Relaxed structures from a DFT study of the aqueous equilibrium [MoCl4(H2O)2] + Cl⁻ ⇌ [MoCl5(H2O)]⁻ + H2O

They can include metastable forms and fragments. Learned potentials proposed many of the starting structures.

A dissolved species (4 Cl, 4 H, 1 Mo and 2 O atoms, triplet), relaxed in B3LYP-D4 in a continuum of water:
11
pbc="F F F"
Mo 0.665 -0.098 -0.194
Cl 0.172 2.01 -1.078
Cl 1.663 -1.041 -2.071
Cl 0.173 -2.062 0.975
Cl 2.716 0.394 0.785
O -1.341 -0.54 -1.072
O -0.369 0.793 1.575
H -1.59 -1.474 -1.186
H -0.243 0.364 2.439
H -0.268 1.748 1.73
H -1.578 -0.092 -1.903

A dissolved species (4 Cl, 4 H, 1 Mo and 2 O atoms, triplet), relaxed in B3LYP-D4 in a continuum of water:
11
pbc="F F F"
Mo -0.628 -0.392 -0.435
Cl -1.168 1.872 -0.691
Cl 0.658 -2.195 0.325
Cl -2.73 -1.195 0.146
Cl -0.888 -1.061 -2.646
O 1.404 0.366 -0.975
O -0.373 0.263 1.685
H 1.529 1.328 -1.054
H 2.166 0.034 -0.469
H -0.22 1.207 1.864
H 0.25 -0.226 2.251

A dissolved species (4 Cl, 4 H, 1 Mo and 2 O atoms, triplet), relaxed in B3LYP-D4 in a continuum of water:
11
pbc="F F F"
Mo 0.818 -0.116 -0.24
Cl 0.355 2.003 -1.119
Cl 1.83 -1.054 -2.111
Cl 0.327 -2.094 0.913
Cl 2.871 0.353 0.743
O -1.164 -0.562 -1.173
O -0.169 0.777 1.555
H -1.756 0.182 -1.379
H -0.715 1.574 1.435
H -0.676 0.185 2.138
H -1.721 -1.247 -0.762

A dissolved species (4 Cl, 4 H, 1 Mo and 2 O atoms, singlet), relaxed in B3LYP-D4 in a continuum of water:
11
pbc="F F F"
Mo 0.122 0.685 -0.291
Cl 1.522 -0.71 -1.614
Cl 1.565 2.442 0.054
Cl -1.453 1.118 1.439
Cl -0.93 1.841 -1.999
O 1.03 -0.442 1.269
O -1.21 -0.972 -0.599
H -2.133 -0.975 -0.292
H -1.121 -1.592 -1.343
H 0.8 -0.377 2.212
H 1.808 -1.018 1.165

A dissolved species (4 Cl, 2 H, 1 Mo and 1 O atoms, singlet), relaxed in B3LYP-D4 in a continuum of water:
8
pbc="F F F"
Mo 0.413 -0.281 -0.489
Cl 1.155 1.772 -1.073
Cl -1.675 -0.782 -1.303
Cl 1.131 -1.828 0.997
Cl 1.489 -1.328 -2.296
O -0.645 0.639 1.114
H -0.255 1.069 1.895
H -1.613 0.739 1.155

A dissolved species (4 Cl, 4 H, 1 Mo and 2 O atoms, singlet), relaxed in B3LYP-D4 in a continuum of water:
11
pbc="F F F"
Mo 0.189 -0.416 0.69
Cl -1.366 1.205 1.482
Cl 1.508 -1.517 -0.959
Cl 1.794 -0.181 2.328
Cl -0.684 -2.28 1.728
O -1.269 -0.564 -0.866
O 0.944 1.3 -0.339
H 0.541 2.185 -0.303
H -1.097 -0.942 -1.746
H -2.09 -0.042 -0.901
H 1.531 1.252 -1.115

A dissolved species (4 Cl, 4 H, 1 Mo and 2 O atoms, singlet), relaxed in B3LYP-D4 in a continuum of water:
11
pbc="F F F"
Mo -0.808 -0.157 -0.132
Cl -0.448 -1.109 2.023
Cl -0.175 0.995 -2.12
Cl -1.967 -1.897 -1.099
Cl -2.764 0.974 0.317
O 0.349 1.419 0.741
O 1.052 -1.146 -0.51
H 1.554 -1.637 0.164
H 0.821 2.093 0.223
H 1.651 -0.916 -1.242
H 0.735 1.383 1.634

A dissolved species with 12 outer waters (4 Cl, 28 H, 1 Mo and 14 O atoms, triplet), relaxed in B3LYP-D4 in a continuum of water:
47
pbc="F F F"
Mo -2.848 -0.25 0.752
Cl -3.499 1.895 -0.153
Cl -1.955 -2.29 1.737
Cl -4.906 -0.534 1.827
Cl -3.411 -1.36 -1.229
O -0.935 0.101 -0.03
O -2.092 0.767 2.389
H -0.691 1.027 -0.355
H -0.114 -0.248 0.467
H -1.933 1.775 2.336
H -1.306 0.39 2.9
O 0.113 0.015 3.569
H 0.127 -0.632 4.29
H 0.599 -0.391 2.808
O 1.065 2.648 3.044
H 0.822 1.768 3.398
H 1.535 2.445 2.203
O 2.156 1.912 0.582
H 2.994 2.228 0.213
H 1.45 2.177 -0.055
O 1.228 -0.585 1.201
H 1.673 -1.359 0.775
H 1.756 0.217 0.973
O -0.071 2.395 -0.942
H -0.616 3.172 -0.745
H -0.076 2.291 -1.933
O 2.572 -0.96 -2.334
H 1.6 -0.833 -2.482
H 2.889 -0.107 -2
O -0.144 1.816 -3.569
H -0.147 0.84 -3.418
H 0.676 1.997 -4.053
O -1.477 3.274 2.345
H -0.511 3.159 2.557
H -1.51 3.615 1.438
O -0.126 -0.762 -2.677
H -0.407 -1.676 -2.937
H -0.497 -0.616 -1.785
O -0.18 -3.864 -0.528
H -0.756 -3.369 0.085
H 0.713 -3.464 -0.41
O -0.829 -3.356 -3.128
H -0.192 -3.838 -3.676
H -0.611 -3.608 -2.194
O 2.282 -2.63 -0.232
H 3.088 -3.113 0.004
H 2.503 -2.077 -1.029

A dissolved species with 12 outer waters (4 Cl, 28 H, 1 Mo and 14 O atoms, triplet), relaxed in B3LYP-D4 in a continuum of water:
47
pbc="F F F"
Mo -1.845 -0.893 -0.965
Cl -2.147 1.373 -1.812
Cl -1.444 -3.043 0.053
Cl -4.127 -1.338 -1.147
Cl -1.192 -1.648 -3.077
O 0.2 -0.403 -0.607
O -2.077 -0.101 0.93
H 0.369 0.414 -0.035
H 0.828 -1.122 -0.266
H -2.164 0.9 1.039
H -1.427 -0.381 1.663
O 1.916 -2.219 0.167
H 1.782 -2.941 -0.512
H 2.82 -1.893 0.036
O 0.587 1.606 1.028
H -0.261 2.103 1.124
H 1.279 2.262 0.855
O 2.248 -2.563 -3.857
H 2.158 -1.632 -3.541
H 3.198 -2.693 -3.992
O 1.139 -2.698 2.751
H 1.916 -2.682 3.33
H 1.496 -2.613 1.834
O -2.644 2.867 3.941
H -2.282 2.049 4.371
H -2.162 3.603 4.348
O 1.863 0.01 -2.894
H 2.674 0.432 -2.569
H 1.297 -0.099 -2.099
O -1.987 2.466 1.379
H -2.46 3.077 0.794
H -2.254 2.687 2.315
O 1.343 -4.019 -1.724
H 0.377 -3.917 -1.706
H 1.642 -3.538 -2.537
O -1.699 0.516 4.948
H -1.136 0.148 4.224
H -1.109 0.598 5.713
O -0.306 -0.426 2.784
H 0.231 -1.263 2.821
H 0.276 0.255 2.39
O 0.117 1.783 -4.148
H -0.641 1.653 -3.548
H 0.797 1.166 -3.792
O 1.044 4.331 -3.599
H 1.054 4.404 -2.633
H 0.712 3.418 -3.776

A dissolved species (5 Cl, 2 H, 1 Mo and 1 O atoms, charge -1, triplet), relaxed in B3LYP-D4 in a continuum of water:
9
pbc="F F F"
Mo 0.292 -0.272 -0.493
Cl -1.924 -0.212 -1.373
Cl 1.136 -1.495 -2.358
Cl 0.738 1.834 -1.51
Cl -0.246 -2.255 0.72
Cl 2.413 -0.208 0.585
O -0.484 0.885 1.247
H -1.334 1.338 1.106
H -0.59 0.385 2.076

A dissolved species (5 Cl and 1 Mo atoms, charge -1, triplet), relaxed in B3LYP-D4 in a continuum of water:
6
pbc="F F F"
Mo 0 -0.001 0
Cl -2.113 -0.617 -1.011
Cl -0.408 2.196 -0.487
Cl 1.105 -1.32 -1.508
Cl -0.7 -0.871 1.996
Cl 2.115 0.613 1.01

A dissolved species (5 Cl, 2 H, 1 Mo and 1 O atoms, charge -1, triplet), relaxed in B3LYP-D4 in a continuum of water:
9
pbc="F F F"
Mo -0.385 -0.27 -0.426
Cl 0.441 -2.238 0.637
Cl -1.07 1.816 -1.354
Cl -1.894 -1.508 -1.795
Cl 1.383 -0.391 -2.016
Cl -1.98 0.014 1.326
O 1.028 0.891 0.844
H 0.641 1.262 1.657
H 1.835 0.427 1.127

A dissolved species (5 Cl, 2 H, 1 Mo and 1 O atoms, charge -1, triplet), relaxed in B3LYP-D4 in a continuum of water:
9
pbc="F F F"
Mo 0.26 -0.512 -0.272
Cl -1.151 -2.021 0.913
Cl 1.909 -0.692 1.433
Cl 1.558 1.182 -1.34
Cl -1.5 -0.129 -1.839
Cl 1.228 -2.253 -1.581
O -0.643 1.109 0.963
H -1.537 1.386 0.694
H -0.125 1.93 1.028

A dissolved species (5 Cl, 2 H, 1 Mo and 1 O atoms, charge -1, singlet), relaxed in B3LYP-D4 in a continuum of water:
9
pbc="F F F"
Mo 0.003 -0.088 0.633
Cl 0.021 -0.109 2.998
Cl 0.166 -2.395 0.37
Cl 2.427 0.092 0.553
Cl -2.423 -0.263 0.59
Cl -0.163 2.238 0.469
O -0.007 -0.032 -1.548
H -0.796 0.261 -2.035
H 0.771 0.297 -2.03

A dissolved species with 12 outer waters (5 Cl, 26 H, 1 Mo and 13 O atoms, charge -1, triplet), relaxed in B3LYP-D4 in a continuum of water:
45
pbc="F F F"
Mo 1.717 1.444 -0.673
Cl -0.015 0.547 -2.175
Cl 3.41 1.044 -2.289
Cl 1.238 3.619 -1.491
Cl 2.103 -0.79 0.223
Cl 3.297 2.35 0.906
O 0.305 1.645 0.761
H -0.624 1.2 0.773
H 0.506 1.979 1.699
O -0.102 -2.967 -5.472
H 0.173 -2.822 -4.536
H -0.598 -3.799 -5.455
O -0.953 -3.919 -1.144
H -1.779 -4.054 -1.634
H -0.342 -3.482 -1.787
O 0.683 -2.518 -2.851
H 0.448 -1.596 -2.623
H 1.669 -2.534 -2.789
O 1.478 -0.276 3.514
H 1.834 -0.414 2.618
H 0.643 -0.809 3.524
O -0.848 -1.748 3.436
H -0.948 -1.883 2.463
H -1.603 -1.195 3.688
O -2.009 0.579 0.884
H -2.46 0.941 0.084
H -1.817 -0.377 0.724
O -1.736 4.102 0.26
H -0.805 3.974 0.013
H -1.818 3.688 1.152
O -0.92 -1.898 0.689
H -1.044 -2.658 0.065
H -0.028 -1.558 0.478
O 0.667 2.263 3.245
H 1.002 1.351 3.478
H 1.395 2.876 3.427
O -2.081 2.765 2.711
H -2.219 1.913 2.251
H -1.17 2.686 3.059
O 3.427 -2.285 -2.762
H 3.483 -1.334 -2.557
H 3.837 -2.721 -1.998
O -2.833 2.058 -1.283
H -2.493 2.847 -0.793
H -2.07 1.763 -1.81

A dissolved species with 12 outer waters (5 Cl, 26 H, 1 Mo and 13 O atoms, charge -1, triplet), relaxed in B3LYP-D4 in a continuum of water:
45
pbc="F F F"
Mo -0.562 -2.612 -0.189
Cl -2.924 -2.101 0.227
Cl -1.137 -4.533 -1.414
Cl -0.617 -1.233 -2.166
Cl -0.501 -3.797 1.876
Cl 1.813 -3.005 -0.508
O -0.04 -0.924 0.894
H -0.68 -0.137 1.144
H 0.587 -1.042 1.681
O 3.242 -0.39 -1.862
H 2.935 -0.211 -2.786
H 2.803 -1.223 -1.604
O -3.956 0.32 -1.651
H -3.594 -0.452 -1.17
H -3.652 0.199 -2.564
O 1.795 1.1 -0.112
H 1.179 0.391 0.16
H 2.392 0.642 -0.761
O 1.32 2.683 -4.118
H 0.705 2.953 -4.816
H 0.753 2.514 -3.325
O 2.95 1.148 2.383
H 2.666 1.947 2.855
H 2.59 1.246 1.466
O 2.425 0.194 -4.422
H 1.713 -0.407 -4.689
H 1.999 1.087 -4.376
O -0.114 2.015 -1.87
H 0.601 1.851 -1.206
H -0.394 1.109 -2.098
O 1.507 -1.045 2.976
H 2.086 -0.242 2.857
H 2.104 -1.808 3.021
O -2.957 -0.674 3.213
H -2.99 -1.329 2.493
H -2.16 -0.916 3.746
O -2.51 2.367 -0.442
H -1.67 2.378 -0.954
H -3.059 1.689 -0.9
O -0.683 -1.203 4.69
H 0.122 -1.106 4.131
H -0.587 -0.537 5.387
O -1.449 1.015 1.656
H -2.133 0.575 2.215
H -1.918 1.504 0.93
